Relaxed structures: Im-3m Nb(100) on Pm-3m TbHg(100)

5 cells of Nb(100) on 4 of TbHg(100), with [012] along [010]; the film is strained by +0.3% and +0.3% in the plane and −0.2% along its normal. The learned potential PET-MAD placed the film on the substrate, for up to three pairs of terminations. DFT then relaxed up to 6 Å on each side of the interface, with the rest of the substrate held and the rest of the film rigid, and the same atoms of each slab alone.

The interface (Hg16Nb35Tb16), relaxed in r2SCAN+rVV10:
67
Lattice="7.3893 0 0 0 7.3893 0 0 0 38.4" pbc="T T F"
Hg 1.845 1.84 6.817
Hg 5.54 1.84 6.817
Hg 1.845 5.535 6.817
Hg 5.54 5.535 6.817
Tb 3.694 3.689 8.469
Tb 7.388 3.689 8.469
Tb 3.694 7.384 8.469
Tb 7.388 7.384 8.469
Hg 1.849 1.853 10.349
Hg 5.544 1.853 10.349
Hg 1.849 5.548 10.349
Hg 5.544 5.548 10.349
Tb 0 0 12.195
Tb 3.695 0 12.195
Tb 0 3.695 12.195
Tb 3.695 3.695 12.195
Hg 1.847 1.847 14.042
Hg 5.542 1.847 14.042
Hg 1.847 5.542 14.042
Hg 5.542 5.542 14.042
Tb 7.354 0.043 15.923
Tb 3.726 3.645 15.929
Tb 0.045 3.728 15.929
Tb 3.647 7.356 15.922
Hg 5.542 1.839 17.445
Hg 1.85 5.545 17.446
Hg 5.534 5.537 17.803
Hg 1.829 1.846 18.026
Tb 4.145 0.492 19.719
Tb 6.902 3.186 19.733
Tb 3.182 4.158 19.731
Tb 0.484 6.911 19.723
Nb 1.83 1.836 21.779
Nb 6.347 0.66 22.023
Nb 4.7 2.995 22.023
Nb 0.662 4.709 22.028
Nb 2.994 6.359 22.019
Nb 5.526 5.527 23.334
Nb 4.026 1.045 23.554
Nb 7.027 2.615 23.553
Nb 2.619 4.026 23.552
Nb 1.047 7.028 23.557
Nb 6.265 0.323 25.147
Nb 4.794 3.343 25.146
Nb 0.326 4.79 25.148
Nb 3.345 6.261 25.146
Nb 1.835 1.831 25.164
Nb 4.056 1.096 26.774
Nb 7.011 2.574 26.774
Nb 2.578 4.051 26.774
Nb 5.533 5.529 26.774
Nb 1.1 7.007 26.774
Nb 6.274 0.358 28.433
Nb 1.84 1.836 28.433
Nb 4.796 3.314 28.433
Nb 0.362 4.792 28.433
Nb 3.318 6.269 28.433
Nb 4.055 1.094 30.09
Nb 7.011 2.572 30.09
Nb 2.577 4.05 30.09
Nb 5.533 5.528 30.09
Nb 1.099 7.006 30.09
Nb 6.27 0.351 31.548
Nb 1.837 1.829 31.548
Nb 4.792 3.307 31.548
Nb 0.359 4.785 31.548
Nb 3.315 6.263 31.548

The strained slab of Im-3m Nb(100) alone (Nb35), relaxed in r2SCAN+rVV10:
35
Lattice="7.3893 0 0 0 7.3893 0 0 0 23.04" pbc="T T F"
Nb 6.264 0.354 6.812
Nb 1.83 1.832 6.812
Nb 4.786 3.309 6.812
Nb 0.352 4.787 6.812
Nb 3.308 6.265 6.812
Nb 4.046 1.093 8.24
Nb 7.002 2.571 8.24
Nb 2.568 4.049 8.24
Nb 5.524 5.527 8.24
Nb 1.091 7.004 8.24
Nb 6.263 0.355 9.872
Nb 1.83 1.833 9.872
Nb 4.785 3.311 9.872
Nb 0.352 4.788 9.872
Nb 3.308 6.266 9.872
Nb 4.049 1.096 11.517
Nb 7.004 2.574 11.517
Nb 2.571 4.052 11.517
Nb 5.527 5.529 11.517
Nb 1.093 7.007 11.517
Nb 6.267 0.358 13.175
Nb 1.834 1.836 13.175
Nb 4.789 3.314 13.175
Nb 0.356 4.792 13.175
Nb 3.311 6.27 13.175
Nb 4.048 1.094 14.833
Nb 7.004 2.572 14.833
Nb 2.57 4.05 14.833
Nb 5.526 5.528 14.833
Nb 1.093 7.006 14.833
Nb 6.264 0.352 16.291
Nb 1.83 1.829 16.291
Nb 4.786 3.307 16.291
Nb 0.352 4.785 16.291
Nb 3.308 6.263 16.291

The interface (Hg16Nb35Tb16), relaxed in r2SCAN+rVV10:
67
Lattice="7.3893 0 0 0 7.3893 0 0 0 38.4" pbc="T T F"
Tb 0.001 3.691 7.05
Tb 3.696 3.691 7.05
Tb 0.001 7.385 7.05
Tb 3.696 7.385 7.05
Hg 1.847 1.851 8.712
Hg 5.542 1.851 8.712
Hg 1.847 5.545 8.712
Hg 5.542 5.545 8.712
Tb 0.001 3.691 10.69
Tb 3.695 3.691 10.69
Tb 0.001 7.386 10.69
Tb 3.695 7.386 10.69
Hg 1.847 1.847 12.496
Hg 5.542 1.847 12.496
Hg 1.847 5.542 12.496
Hg 5.542 5.542 12.496
Tb 0 0 14.343
Tb 3.695 0 14.343
Tb 0 3.695 14.343
Tb 3.695 3.695 14.343
Hg 5.684 1.907 16.223
Hg 1.701 1.998 16.256
Hg 1.703 5.392 16.26
Hg 5.687 5.42 16.257
Tb 3.614 7.38 17.756
Tb 3.742 3.651 17.905
Tb 0.034 0.005 17.981
Tb 0.205 3.54 19.019
Hg 5.542 5.818 19.476
Hg 5.058 1.822 19.789
Hg 2.599 5.34 20.032
Hg 1.897 0.903 20.085
Nb 0.373 5.955 21.626
Nb 5.169 4.208 21.709
Nb 4.114 7.254 21.723
Nb 6.985 1.385 21.78
Nb 2.471 2.997 21.786
Nb 0.134 3.672 23.236
Nb 1.638 0.703 23.288
Nb 4.6 2.155 23.349
Nb 3.041 5.191 23.253
Nb 6.016 6.585 23.433
Nb 2.321 2.968 24.904
Nb 0.849 5.902 24.904
Nb 3.786 7.384 24.9
Nb 6.79 1.492 24.96
Nb 5.289 4.384 24.965
Nb 1.584 0.741 26.571
Nb 4.54 2.219 26.571
Nb 0.106 3.697 26.571
Nb 3.062 5.175 26.571
Nb 6.018 6.653 26.571
Nb 3.803 0.004 28.23
Nb 6.758 1.482 28.23
Nb 2.325 2.959 28.23
Nb 5.28 4.437 28.23
Nb 0.847 5.915 28.23
Nb 1.584 0.74 29.887
Nb 4.54 2.218 29.887
Nb 0.106 3.696 29.887
Nb 3.062 5.173 29.887
Nb 6.017 6.651 29.887
Nb 6.755 1.475 31.345
Nb 2.321 2.953 31.345
Nb 5.277 4.431 31.345
Nb 0.843 5.908 31.345
Nb 3.799 7.386 31.345
